Relaxed point defects in Na3AgLa4Te8 (R3m)

Each is one defect in a periodic cell, named by the atoms that it adds and removes. Nearby atoms may have rearranged, and its site needn't be the most stable one. Unless it was free, the lattice is the bulk crystal's, which may come from another functional.

One Te vacancy (Ag4La16Na12Te31, charge +2), loosely relaxed in r2SCAN+rVV10:
63
Lattice="0 10.6627 7.338 9.2341 -5.3313 7.338 9.2341 5.3313 -7.338" pbc="T T T"
La 9.259 5.294 -3.765
Te 9.143 7.992 -1.937
Te 6.946 4.043 -1.841
Te 11.501 4.047 -1.782
Ag 4.614 2.672 -1.185
Ag 13.844 2.655 -1.194
Ag 10.375 10.004 -0.584
Na 6.919 6.7 0.034
Na 11.484 6.674 0
Na 9.199 2.676 0.065
Te 2.326 1.319 1.816
Te 16.128 1.265 1.767
Te 11.57 1.356 1.849
Te 4.639 5.334 1.817
Te 6.97 9.367 1.828
Te 9.228 13.278 1.826
Te 6.884 1.359 1.851
Te 9.219 5.375 1.895
Te 13.864 5.395 1.883
Te 11.409 9.409 1.855
La 16.114 3.808 3.422
La 2.316 3.998 3.542
La 13.654 8.113 3.481
La 9.215 0.014 3.559
La 11.536 3.998 3.644
La 4.668 8 3.581
La 4.612 0.033 3.671
La 13.816 0.001 3.676
La 6.895 3.99 3.669
La 9.144 8.012 3.741
La 6.931 11.997 3.683
La 11.486 12.071 3.738
Te 13.906 2.736 5.445
Te 2.269 6.747 5.404
Te 6.957 -1.323 5.508
Te 11.494 -1.302 5.514
Te 9.241 2.638 5.505
Te 4.542 2.711 5.488
Te 11.601 6.706 5.505
Te 4.593 10.628 5.496
Te 13.843 10.595 5.505
Te 9.209 10.678 5.527
Te 6.868 6.676 5.559
Ag 9.245 5.346 6.144
Na 9.261 -2.729 7.328
Na 6.871 1.366 7.307
Na 11.609 1.351 7.326
Na 4.582 5.383 7.341
Na 13.823 5.272 7.431
Na 2.281 9.322 7.369
Na 6.903 9.355 7.404
Na 11.5 9.356 7.397
Na 16.195 9.387 7.428
Te 11.589 4.064 9.11
Te 9.165 0.044 9.189
Te 6.881 3.959 9.223
Te 4.575 7.993 9.233
Te 9.231 7.966 9.187
Te 13.865 7.994 9.171
La 9.379 2.804 10.764
La 6.926 6.669 10.984
La 11.529 6.702 11.013
Te 9.207 5.251 12.785

One La vacancy (Ag4La15Na12Te32, charge -3), relaxed in r2SCAN+rVV10:
63
Lattice="0 10.6627 7.338 9.2341 -5.3313 7.338 9.2341 5.3313 -7.338" pbc="T T T"
Te 11.601 3.966 -1.859
Te 6.809 3.925 -1.806
Te 9.24 8.132 -1.812
Ag 13.918 2.631 -0.928
Ag 4.49 2.596 -0.786
Ag 9.232 10.808 -0.806
Na 9.235 2.714 -0.069
Na 6.978 6.635 -0.068
Na 11.502 6.642 -0.067
Te 2.723 1.573 1.56
Te 15.772 1.563 1.585
Te 9.237 12.854 1.559
Te 6.953 1.363 1.841
Te 11.527 1.361 1.841
Te 4.659 5.334 1.844
Te 13.823 5.336 1.838
Te 6.951 9.296 1.847
Te 11.532 9.298 1.845
Te 9.245 5.328 1.876
La 4.551 0.016 3.633
La 9.236 -0.006 3.554
La 13.931 0.015 3.641
La 2.289 3.94 3.636
La 16.188 3.929 3.639
La 6.912 3.988 3.642
La 11.572 3.984 3.636
La 4.611 8.004 3.551
La 9.241 8.015 3.645
La 13.859 8.004 3.555
La 6.971 12.045 3.638
La 11.497 12.051 3.632
Te 6.969 -1.292 5.429
Te 11.492 -1.289 5.418
Te 2.371 6.682 5.415
Te 16.098 6.691 5.417
Te 4.634 10.604 5.414
Te 13.838 10.611 5.427
Te 9.24 2.628 5.499
Te 4.632 2.672 5.491
Te 13.841 2.674 5.5
Te 6.892 6.684 5.502
Te 11.581 6.678 5.502
Te 9.239 10.649 5.492
Ag 9.234 5.332 6.109
Na 6.891 1.314 7.364
Na 11.581 1.311 7.363
Na 4.581 5.31 7.362
Na 13.892 5.31 7.364
Na 6.928 9.373 7.362
Na 11.545 9.373 7.364
Na 9.228 -2.792 7.506
Na 2.204 9.393 7.502
Na 16.266 9.4 7.503
Te 9.239 0.014 9.174
Te 6.975 4.027 9.16
Te 11.497 4.027 9.16
Te 9.237 7.946 9.159
Te 4.632 7.993 9.169
Te 13.846 7.991 9.173
La 9.234 2.661 11.005
La 6.918 6.672 11.007
La 11.55 6.672 11.006
Te 9.23 5.336 12.829

One interstitial Te atom (Ag4La16Na12Te33, charge -2), relaxed in r2SCAN+rVV10:
65
Lattice="0 10.6627 7.338 9.2341 -5.3313 7.338 9.2341 5.3313 -7.338" pbc="T T T"
La 9.134 5.271 -3.59
Te 11.595 4.054 -1.911
Te 9.307 8.015 -1.903
Te 6.945 4.012 -1.688
Ag 13.843 2.604 -1.201
Ag 4.61 2.666 -1.213
Ag 9.176 10.692 -1.217
Na 11.624 6.709 -0.053
Na 9.456 2.651 0.011
Na 7.014 6.861 0.018
Te 4.623 2.657 1.52
Te 7.429 1.039 1.732
Te 1.801 1.055 1.732
Te 4.603 5.904 1.726
Te 13.856 5.299 1.828
Te 9.3 5.368 1.794
Te 11.52 9.34 1.829
Te 11.65 1.317 1.924
Te 16.053 1.32 1.925
Te 6.971 9.424 1.926
Te 9.174 13.238 1.923
La 4.618 0.123 3.321
La 2.421 3.931 3.325
La 6.816 3.932 3.316
La 13.849 7.992 3.529
La 11.552 3.988 3.649
La 16.151 3.989 3.654
La 9.23 8.006 3.651
La 4.615 8.101 3.745
La 11.528 11.989 3.652
La 9.329 -0.06 3.753
La 13.85 0 3.788
La 6.925 11.996 3.791
Te 6.863 -1.281 5.431
Te 4.622 2.659 5.421
Te 9.155 2.69 5.426
Te 2.325 6.586 5.435
Te 6.899 6.585 5.425
Te 13.847 2.735 5.513
Te 11.61 6.7 5.495
Te 16.082 6.706 5.498
Te 9.292 10.624 5.517
Te 13.852 10.58 5.493
Te 11.513 -1.321 5.648
Te 4.612 10.634 5.646
Ag 9.279 5.364 6.134
Na 9.008 -2.677 7.348
Na 6.848 1.378 7.288
Na 11.438 1.532 7.348
Na 4.617 5.236 7.285
Na 7.046 9.14 7.349
Na 13.851 5.323 7.44
Na 2.181 9.153 7.355
Na 11.541 9.33 7.439
Na 16.164 9.331 7.44
Te 9.169 0.036 9.137
Te 4.616 7.918 9.134
Te 6.954 4.009 9.168
Te 11.5 4.093 9.265
Te 9.298 7.91 9.26
Te 13.854 7.993 9.294
La 9.236 2.673 10.993
La 6.939 6.66 10.988
La 11.538 6.663 11.123
Te 9.17 5.295 12.853

One interstitial Te atom (Ag4La16Na12Te33, charge -1, atomic moments summing to 0.6 μB), relaxed in r2SCAN+rVV10:
65
Lattice="0 10.6627 7.338 9.2341 -5.3313 7.338 9.2341 5.3313 -7.338" pbc="T T T"
La 9.141 5.263 -3.595
Te 11.59 4.061 -1.899
Te 9.283 8.008 -1.882
Te 6.948 4.009 -1.708
Ag 13.855 2.628 -1.232
Ag 4.623 2.657 -1.242
Ag 9.168 10.694 -1.186
Na 9.428 2.641 0.025
Na 11.601 6.688 -0.016
Na 7.041 6.862 0.001
Te 4.373 2.829 1.491
Te 7.31 1.102 1.743
Te 4.701 5.839 1.743
Te 1.918 1.008 1.751
Te 9.269 5.345 1.819
Te 13.853 5.301 1.825
Te 11.513 9.344 1.83
Te 11.641 1.322 1.888
Te 16.109 1.319 1.91
Te 6.961 9.406 1.91
Te 9.181 13.25 1.908
La 4.627 0.137 3.387
La 6.812 3.915 3.39
La 2.353 3.969 3.489
La 13.846 7.998 3.532
La 11.553 3.983 3.648
La 16.133 3.997 3.649
La 9.322 -0.055 3.682
La 13.851 0.014 3.735
La 9.224 8.008 3.655
La 11.528 11.994 3.655
La 4.623 8.106 3.751
La 6.94 11.982 3.762
Te 6.895 -1.276 5.429
Te 9.167 2.656 5.425
Te 6.893 6.583 5.439
Te 4.62 2.661 5.459
Te 13.85 2.712 5.507
Te 2.319 6.606 5.467
Te 11.599 6.689 5.494
Te 16.082 6.704 5.497
Te 9.283 10.632 5.514
Te 13.856 10.596 5.492
Te 11.52 -1.325 5.575
Te 4.616 10.632 5.633
Ag 9.267 5.339 6.104
Na 9.08 -2.678 7.341
Na 6.877 1.358 7.314
Na 11.47 1.47 7.338
Na 4.629 5.261 7.329
Na 2.192 9.132 7.343
Na 13.851 5.325 7.428
Na 7.044 9.162 7.357
Na 11.544 9.328 7.424
Na 16.164 9.331 7.426
Te 9.204 0.016 9.154
Te 6.956 4.006 9.166
Te 9.292 7.913 9.227
Te 4.621 7.956 9.159
Te 11.526 4.042 9.251
Te 13.863 7.989 9.271
La 9.22 2.682 10.992
La 6.942 6.658 10.986
La 11.529 6.651 11.072
Te 9.192 5.303 12.846

One interstitial Na atom (Ag4La16Na13Te32, charge +1), relaxed in r2SCAN+rVV10:
65
Lattice="0 10.6627 7.338 9.2341 -5.3313 7.338 9.2341 5.3313 -7.338" pbc="T T T"
La 9.218 5.319 -3.698
Ag 4.612 2.665 -2.41
Te 6.943 4.003 -1.832
Te 11.481 4.003 -1.755
Te 9.209 7.945 -1.759
Ag 13.843 2.668 -1.118
Ag 9.224 10.663 -1.114
Na 9.177 2.648 0.068
Na 6.886 6.622 0.072
Na 11.543 6.664 0.099
Na 4.623 2.666 0.448
Te 11.511 1.385 1.836
Te 16.197 1.386 1.838
Te 6.962 9.27 1.837
Te 9.303 13.329 1.839
Te 9.207 5.309 1.933
Te 13.854 5.292 1.896
Te 11.517 9.342 1.902
Te 2.325 1.333 1.961
Te 6.918 1.338 1.963
Te 4.626 5.313 1.962
La 9.253 -0.015 3.639
La 13.85 0.183 3.56
La 4.617 8.01 3.641
La 13.852 7.991 3.614
La 7.093 11.9 3.564
La 11.545 4.013 3.708
La 16.158 4.018 3.709
La 9.248 7.979 3.714
La 11.556 11.987 3.707
La 4.616 -0.017 3.802
La 2.302 4.002 3.804
La 6.938 4.008 3.813
Te 11.524 -1.324 5.508
Te 13.85 2.666 5.53
Te 4.622 10.642 5.504
Te 9.242 10.655 5.531
Te 6.983 -1.335 5.581
Te 9.262 2.612 5.582
Te 4.617 2.66 5.585
Te 2.339 6.703 5.584
Te 6.889 6.713 5.587
Te 11.58 6.681 5.571
Te 16.117 6.689 5.571
Te 13.854 10.617 5.568
Ag 9.226 5.33 6.223
Na 9.294 -2.685 7.408
Na 6.926 1.332 7.44
Na 11.59 1.291 7.41
Na 4.619 5.321 7.439
Na 13.852 5.291 7.402
Na 11.509 9.35 7.406
Na 2.327 9.384 7.41
Na 6.915 9.392 7.408
Na 16.196 9.351 7.406
Te 11.516 3.94 9.175
Te 6.959 4.01 9.236
Te 9.173 7.996 9.171
Te 9.268 -0.02 9.27
Te 4.623 8.024 9.267
Te 13.86 7.99 9.281
La 11.38 6.569 10.898
La 9.221 2.655 11.05
La 6.916 6.65 11.042
Te 9.235 5.325 12.869

One interstitial Ag atom (Ag5La16Na12Te32, charge +1), relaxed in r2SCAN+rVV10:
65
Lattice="0 10.6627 7.338 9.2341 -5.3313 7.338 9.2341 5.3313 -7.338" pbc="T T T"
La 9.194 5.312 -3.74
Te 6.965 4.016 -1.831
Te 11.501 4.016 -1.83
Te 9.231 7.958 -1.833
Ag 4.607 2.666 -1.44
Ag 13.846 2.652 -1.184
Ag 9.214 10.672 -1.186
Na 9.275 2.651 0.027
Na 6.941 6.703 0.017
Na 11.568 6.679 0.049
Ag 4.617 2.66 1.419
Te 2.269 1.304 1.829
Te 6.964 1.305 1.832
Te 11.565 1.344 1.837
Te 16.144 1.347 1.842
Te 13.856 5.305 1.832
Te 4.62 5.373 1.829
Te 6.95 9.328 1.837
Te 11.517 9.344 1.836
Te 9.247 13.307 1.841
Te 9.226 5.325 1.863
La 9.264 -0.021 3.593
La 13.852 0.044 3.627
La 4.613 8.035 3.593
La 13.843 8 3.558
La 6.964 11.97 3.617
La 4.614 -0.034 3.703
La 2.279 4.011 3.702
La 6.951 4.013 3.701
La 11.564 3.998 3.654
La 16.135 3.993 3.654
La 9.246 8.015 3.656
La 11.532 11.973 3.657
Te 6.957 -1.319 5.503
Te 11.49 -1.308 5.504
Te 9.235 2.627 5.502
Te 4.614 2.665 5.455
Te 13.848 2.661 5.494
Te 2.341 6.679 5.505
Te 6.885 6.685 5.504
Te 11.581 6.684 5.496
Te 16.11 6.688 5.499
Te 4.616 10.613 5.503
Te 13.853 10.615 5.496
Te 9.224 10.665 5.491
Ag 9.24 5.34 6.154
Na 9.182 -2.678 7.356
Na 6.903 1.343 7.382
Na 11.53 1.372 7.354
Na 4.616 5.301 7.389
Na 13.845 5.311 7.37
Na 2.277 9.29 7.352
Na 6.954 9.292 7.353
Na 11.524 9.34 7.364
Na 16.178 9.339 7.373
Te 9.243 -0.008 9.203
Te 6.952 4.007 9.17
Te 11.519 3.999 9.177
Te 4.617 8.005 9.2
Te 9.232 7.972 9.171
Te 13.851 7.996 9.22
La 9.226 2.684 10.994
La 6.936 6.646 10.989
La 11.5 6.637 10.961
Te 9.23 5.333 12.831

One interstitial La atom (Ag4La17Na12Te32, charge +3), loosely relaxed in r2SCAN+rVV10:
65
Lattice="0 10.6627 7.338 9.2341 -5.3313 7.338 9.2341 5.3313 -7.338" pbc="T T T"
La 9.268 5.352 -3.731
Te 7 4.036 -1.765
Te 11.54 4.033 -1.77
Te 9.268 7.982 -1.775
Ag 4.655 2.694 -1.08
Ag 13.882 2.685 -1.084
Ag 9.261 10.687 -1.09
Na 9.271 2.566 -0.004
Na 6.869 6.74 -0.009
Na 11.675 6.739 -0.012
Te 9.273 5.346 1.696
Te 6.979 1.214 1.826
Te 11.573 1.213 1.823
Te 4.549 5.43 1.819
Te 14 5.422 1.807
Te 6.843 9.408 1.817
Te 11.697 9.407 1.808
Te 2.387 1.371 1.895
Te 16.159 1.369 1.892
Te 9.27 13.307 1.889
La 6.748 3.893 3.399
La 11.791 3.896 3.396
La 9.272 8.262 3.393
La 4.622 0.001 3.706
La 9.271 0.039 3.687
La 13.919 -0.002 3.709
La 2.309 4.004 3.698
La 16.23 4.004 3.692
La 4.669 8.01 3.685
La 13.862 8.006 3.669
La 11.576 12.048 3.696
La 6.956 12.053 3.703
Ag 9.265 5.354 4.476
Te 4.69 2.713 5.477
Te 13.851 2.711 5.474
Te 9.275 2.763 5.498
Te 7.023 6.648 5.5
Te 11.515 6.643 5.494
Te 9.267 10.635 5.476
Te 7 -1.262 5.596
Te 11.539 -1.249 5.605
Te 2.41 6.687 5.593
Te 16.113 6.688 5.589
Te 4.686 10.624 5.6
Te 13.852 10.616 5.588
Na 6.977 1.399 7.355
Na 11.574 1.417 7.374
Na 13.829 5.338 7.379
Na 4.697 5.354 7.372
Na 6.988 9.309 7.378
Na 11.546 9.304 7.378
Na 9.273 -2.637 7.493
Na 2.354 9.346 7.491
Na 16.186 9.343 7.489
La 9.272 5.355 7.569
Te 9.274 0.113 9.273
Te 7.011 4.045 9.302
Te 11.529 4.05 9.312
Te 4.729 7.973 9.281
Te 9.272 7.959 9.31
Te 13.81 7.971 9.281
La 9.267 2.657 11.245
La 6.938 6.695 11.244
La 11.604 6.701 11.252
Te 9.269 5.351 12.975

One interstitial La atom (Ag4La17Na12Te32, charge +2, atomic moments summing to 0.5 μB), loosely relaxed in r2SCAN+rVV10:
65
Lattice="0 10.6627 7.338 9.2341 -5.3313 7.338 9.2341 5.3313 -7.338" pbc="T T T"
La 9.271 5.35 -3.731
Te 7 4.038 -1.775
Te 11.533 4.037 -1.777
Te 9.268 7.981 -1.782
Ag 4.655 2.693 -1.112
Ag 13.882 2.69 -1.138
Ag 9.265 10.687 -1.117
Na 9.271 2.573 0.012
Na 6.873 6.736 0.004
Na 11.666 6.733 0.002
Te 9.266 5.348 1.708
Te 6.961 1.244 1.831
Te 11.592 1.246 1.828
Te 4.564 5.402 1.826
Te 13.977 5.391 1.826
Te 6.872 9.41 1.823
Te 11.668 9.402 1.824
Te 2.385 1.369 1.893
Te 16.164 1.366 1.89
Te 9.269 13.31 1.887
La 6.775 3.913 3.456
La 11.755 3.912 3.461
La 9.263 8.232 3.45
La 4.631 0.005 3.707
La 13.907 0.009 3.704
La 9.275 0.055 3.67
La 2.327 4.003 3.699
La 16.209 4.005 3.693
La 4.687 8 3.671
La 13.854 7.994 3.664
La 6.965 12.04 3.701
La 11.574 12.041 3.697
Ag 9.264 5.355 4.505
Te 4.679 2.702 5.5
Te 9.264 2.694 5.524
Te 13.859 2.702 5.499
Te 6.968 6.682 5.525
Te 11.565 6.688 5.521
Te 9.268 10.648 5.495
Te 7.001 -1.261 5.588
Te 11.538 -1.26 5.585
Te 2.407 6.691 5.581
Te 16.125 6.693 5.572
Te 4.681 10.627 5.586
Te 13.857 10.623 5.577
Na 6.964 1.377 7.385
Na 11.573 1.379 7.38
Na 4.679 5.346 7.381
Na 13.861 5.351 7.375
Na 6.981 9.33 7.384
Na 11.564 9.33 7.382
Na 9.273 -2.635 7.485
La 9.271 5.354 7.52
Na 2.354 9.346 7.484
Na 16.182 9.34 7.478
Te 9.274 0.097 9.274
Te 6.996 4.039 9.288
Te 11.549 4.041 9.282
Te 4.721 7.979 9.269
Te 9.275 7.977 9.291
Te 13.821 7.975 9.274
La 9.269 2.665 11.217
La 6.945 6.695 11.217
La 11.599 6.696 11.222
Te 9.271 5.352 12.965

Te in place of one Na atom (Ag4La16Na11Te33, charge +1), relaxed in r2SCAN+rVV10:
64
Lattice="0 10.6627 7.338 9.2341 -5.3313 7.338 9.2341 5.3313 -7.338" pbc="T T T"
La 9.244 5.303 -3.783
Te 11.524 3.994 -1.871
Te 6.986 4.001 -1.846
Te 9.255 7.949 -1.826
Ag 13.858 2.614 -1.207
Ag 4.631 2.655 -1.22
Ag 9.197 10.684 -1.185
Na 9.258 2.605 0.014
Na 6.909 6.635 0.043
Na 11.461 6.598 0.02
Te 13.817 4.924 1.737
Te 6.915 1.339 1.844
Te 6.978 9.331 1.814
Te 11.533 9.335 1.752
Te 9.257 13.293 1.811
Te 11.575 1.335 1.854
Te 16.16 1.315 1.851
Te 2.363 1.376 1.884
Te 4.611 5.26 1.885
Te 9.275 5.308 1.852
La 13.86 7.991 3.396
La 4.64 -0.056 3.6
La 9.237 -0.002 3.596
La 6.99 4.005 3.6
La 2.212 4.053 3.605
La 4.656 8.002 3.553
La 9.259 8.013 3.633
La 6.958 11.977 3.64
La 11.539 11.967 3.628
La 13.858 -0.003 3.663
La 16.178 3.928 3.716
La 11.505 3.931 3.756
Te 11.646 6.702 5.42
Te 16.093 6.704 5.396
Te 13.87 10.559 5.411
Te 6.948 -1.285 5.51
Te 11.512 -1.323 5.513
Te 9.206 2.619 5.508
Te 13.856 2.645 5.518
Te 4.587 2.686 5.469
Te 2.356 6.675 5.508
Te 6.922 6.679 5.468
Te 4.644 10.608 5.49
Te 9.266 10.645 5.464
Ag 9.286 5.348 6.138
Na 16.169 9.318 7.346
Na 9.22 -2.667 7.382
Na 11.534 1.331 7.38
Na 13.875 5.33 7.356
Na 4.617 5.444 7.352
Na 6.99 9.34 7.351
Na 11.552 9.333 7.357
Na 2.315 9.368 7.372
Te 5.967 1.903 7.88
Te 7.278 4.246 9.049
Te 9.176 0.032 9.208
Te 11.566 4.001 9.186
Te 4.654 7.978 9.186
Te 9.25 7.969 9.19
Te 13.872 7.988 9.195
La 9.302 2.685 11.046
La 11.552 6.657 10.994
La 6.961 6.737 11.088
Te 9.249 5.337 12.845

Te in place of one Na atom (Ag4La16Na11Te33, charge +3), loosely relaxed in r2SCAN+rVV10:
64
Lattice="0 10.6627 7.338 9.2341 -5.3313 7.338 9.2341 5.3313 -7.338" pbc="T T T"
La 9.219 5.311 -3.786
Te 11.53 4.046 -1.87
Te 6.955 4.023 -1.843
Te 9.277 7.967 -1.828
Ag 4.593 2.68 -1.224
Ag 13.863 2.698 -1.216
Ag 9.214 10.675 -1.138
Na 9.238 2.64 -0.022
Na 6.891 6.658 0.032
Na 11.519 6.671 0.025
Te 13.985 5.357 1.743
Te 6.91 1.343 1.809
Te 11.591 1.398 1.818
Te 6.962 9.332 1.82
Te 9.252 13.301 1.819
Te 2.328 1.416 1.854
Te 16.14 1.398 1.857
Te 4.557 5.276 1.851
Te 9.284 5.314 1.853
Te 11.576 9.312 1.858
La 9.277 -0.028 3.44
La 4.584 -0.01 3.535
La 6.919 4.032 3.534
La 4.627 8.021 3.551
La 9.223 8.024 3.649
La 6.943 11.987 3.647
La 11.511 11.993 3.647
La 13.858 0.004 3.653
La 2.31 3.998 3.681
La 11.528 3.96 3.668
La 13.811 8.02 3.674
La 16.152 3.934 3.792
Te 11.472 -1.292 5.469
Te 13.798 2.682 5.492
Te 2.356 6.642 5.512
Te 11.575 6.628 5.485
Te 6.878 6.651 5.468
Te 16.113 6.691 5.508
Te 4.612 10.625 5.491
Te 9.251 10.654 5.484
Te 13.9 10.654 5.481
Te 6.961 -1.195 5.563
Te 4.752 2.587 5.578
Te 9.125 2.561 5.562
Ag 9.214 5.3 6.108
Na 6.951 9.342 7.314
Na 9.257 -2.708 7.364
Na 11.585 1.329 7.365
Te 6.873 1.368 7.429
Na 13.84 5.31 7.417
Na 4.6 5.352 7.365
Na 11.53 9.341 7.355
Na 16.175 9.349 7.415
Na 2.3 9.366 7.37
Te 9.109 0.074 9.141
Te 6.971 3.872 9.08
Te 11.476 3.985 9.195
Te 9.204 7.924 9.152
Te 4.659 7.964 9.191
Te 13.843 8.006 9.191
La 6.954 6.702 11.006
La 11.545 6.658 10.988
La 9.287 2.705 11.131
Te 9.194 5.369 12.829

Te in place of one Na atom (Ag4La16Na11Te33, charge -1), relaxed in r2SCAN+rVV10:
64
Lattice="0 10.6627 7.338 9.2341 -5.3313 7.338 9.2341 5.3313 -7.338" pbc="T T T"
La 9.212 5.31 -3.793
Te 6.933 3.981 -1.864
Te 9.187 7.912 -1.863
Te 11.423 3.97 -1.83
Ag 13.725 2.551 -1.252
Ag 9.2 10.628 -1.275
Ag 4.589 2.645 -1.184
Na 9.146 2.603 0.042
Na 6.879 6.637 0.028
Na 11.484 6.639 0.027
Te 13.958 5.333 1.698
Te 2.338 1.279 1.843
Te 11.493 1.278 1.846
Te 16.102 1.291 1.819
Te 6.926 9.312 1.819
Te 11.467 9.327 1.803
Te 9.199 13.268 1.828
Te 6.864 1.345 1.881
Te 4.713 5.223 1.91
Te 9.157 5.261 1.861
La 11.692 4.034 3.408
La 13.878 7.972 3.429
La 9.17 -0.064 3.588
La 2.336 3.958 3.623
La 16.15 3.973 3.601
La 4.612 7.93 3.56
La 9.202 7.954 3.625
La 6.914 11.94 3.645
La 11.481 11.944 3.642
La 13.824 -0.015 3.657
La 4.599 0.01 3.758
La 7.002 3.852 3.952
Te 13.833 2.646 5.432
Te 11.623 6.71 5.394
Te 11.481 -1.325 5.517
Te 4.434 2.656 5.54
Te 2.325 6.658 5.505
Te 16.074 6.652 5.47
Te 6.82 6.754 5.506
Te 13.769 10.518 5.492
Te 4.619 10.596 5.523
Te 9.198 10.611 5.488
Te 6.86 -1.483 5.554
Te 9.691 3.772 5.879
Te 8.054 1.529 6.032
Ag 9.193 6.351 6.969
Na 13.812 5.27 7.335
Na 11.503 9.281 7.343
Na 9.229 -2.708 7.4
Na 11.528 1.324 7.383
Na 4.591 5.3 7.37
Na 2.276 9.3 7.375
Na 16.129 9.281 7.354
Na 6.886 9.358 7.403
Te 6.976 4.012 9.17
Te 11.539 4.001 9.248
Te 9.214 7.914 9.227
Te 13.804 7.948 9.211
Te 4.59 7.985 9.239
Te 9.252 -0.037 9.256
La 9.208 2.639 10.994
La 6.881 6.568 11.017
La 11.533 6.599 11.072
Te 9.206 5.289 12.854

Te in place of one Na atom (Ag4La16Na11Te33, charge -3), relaxed in r2SCAN+rVV10:
64
Lattice="0 10.6627 7.338 9.2341 -5.3313 7.338 9.2341 5.3313 -7.338" pbc="T T T"
La 9.248 5.355 -3.8
Te 9.11 7.981 -1.935
Te 6.993 4.013 -1.849
Te 11.435 3.976 -1.836
Ag 9.145 10.719 -1.577
Ag 4.671 2.641 -1.241
Ag 13.818 2.636 -1.099
Na 6.938 6.673 0.049
Na 11.372 6.688 -0.016
Na 9.222 2.641 0.129
Te 16.153 1.247 1.722
Te 13.319 4.96 1.699
Te 11.449 9.387 1.748
Te 6.962 9.343 1.843
Te 9.245 13.298 1.837
Te 2.405 1.292 1.906
Te 6.909 1.347 1.942
Te 11.496 1.295 1.948
Te 4.711 5.276 1.909
Te 9.173 5.31 1.949
La 16.131 4.17 3.147
La 14.005 7.912 3.079
La 4.608 7.978 3.543
La 13.867 0.041 3.629
La 6.96 11.981 3.639
La 9.198 0.022 3.747
La 9.269 8.004 3.661
La 11.556 11.969 3.655
La 4.636 0.016 3.801
La 6.926 3.978 3.807
La 2.436 3.93 3.87
La 11.492 3.957 3.892
Te 16.04 6.732 5.334
Te 14.014 2.69 5.402
Te 2.266 6.786 5.407
Te 11.571 -1.349 5.504
Te 6.898 6.771 5.506
Te 11.615 6.764 5.478
Te 4.646 10.605 5.49
Te 13.797 10.554 5.475
Te 9.224 10.674 5.506
Te 4.708 2.614 5.643
Te 6.938 -1.25 5.654
Te 9.175 2.615 5.654
Ag 9.25 5.376 6.243
Na 9.329 -2.842 7.314
Na 11.753 1.337 7.319
Na 13.947 5.332 7.264
Na 4.517 5.469 7.321
Na 16.2 9.252 7.256
Na 2.321 9.335 7.386
Na 11.507 9.35 7.402
Na 6.953 9.354 7.476
Te 6.931 1.335 8.581
Te 6.986 4.651 9.036
Te 9.773 -0.307 9.116
Te 11.617 4.048 9.063
Te 13.875 7.986 9.202
Te 4.61 8.064 9.286
Te 9.247 8.057 9.289
La 9.072 2.61 10.491
La 11.519 6.631 10.97
La 6.937 6.731 11.234
Te 9.296 5.181 12.742

Te in place of one Na atom (Ag4La16Na11Te33, charge +2, atomic moments summing to 0.6 μB), loosely relaxed in r2SCAN+rVV10:
64
Lattice="0 10.6627 7.338 9.2341 -5.3313 7.338 9.2341 5.3313 -7.338" pbc="T T T"
La 9.216 5.32 -3.781
Te 11.532 4.04 -1.874
Te 6.958 4.015 -1.849
Te 9.272 7.965 -1.833
Ag 4.593 2.677 -1.235
Ag 13.87 2.694 -1.199
Ag 9.211 10.668 -1.16
Na 9.25 2.649 -0.011
Na 6.889 6.649 0.034
Na 11.554 6.644 0.055
Te 6.907 1.342 1.801
Te 11.61 1.362 1.79
Te 9.266 5.342 1.832
Te 6.956 9.333 1.822
Te 11.565 9.319 1.849
Te 9.255 13.307 1.824
Te 2.328 1.411 1.857
Te 16.141 1.388 1.857
Te 13.825 5.248 1.905
Te 4.555 5.273 1.859
La 9.289 0.011 3.453
La 6.95 4.024 3.544
La 4.624 8.013 3.544
La 4.601 0.002 3.557
La 9.227 8.024 3.647
La 13.8 7.959 3.64
La 6.945 11.986 3.643
La 11.516 11.986 3.65
La 13.853 0.005 3.653
La 2.326 3.99 3.698
La 11.557 3.979 3.655
La 16.095 3.947 3.784
Te 9.265 2.626 5.405
Te 11.471 -1.3 5.475
Te 13.811 2.641 5.528
Te 2.35 6.651 5.511
Te 6.871 6.657 5.469
Te 11.563 6.663 5.511
Te 16.113 6.699 5.524
Te 4.611 10.622 5.484
Te 13.904 10.649 5.46
Te 9.247 10.661 5.478
Te 6.959 -1.186 5.571
Te 4.759 2.594 5.581
Ag 9.21 5.321 6.109
Na 11.559 1.343 7.346
Na 6.958 9.342 7.312
Na 11.536 9.338 7.346
Na 9.245 -2.693 7.369
Te 6.902 1.39 7.439
Na 4.598 5.342 7.37
Na 13.831 5.294 7.402
Na 2.302 9.371 7.371
Na 16.173 9.357 7.411
Te 9.095 0.075 9.14
Te 6.976 3.881 9.073
Te 11.472 3.985 9.198
Te 9.207 7.939 9.162
Te 4.658 7.974 9.19
Te 13.848 7.996 9.191
La 6.955 6.711 11.007
La 11.541 6.663 10.984
La 9.267 2.698 11.12
Te 9.198 5.371 12.829
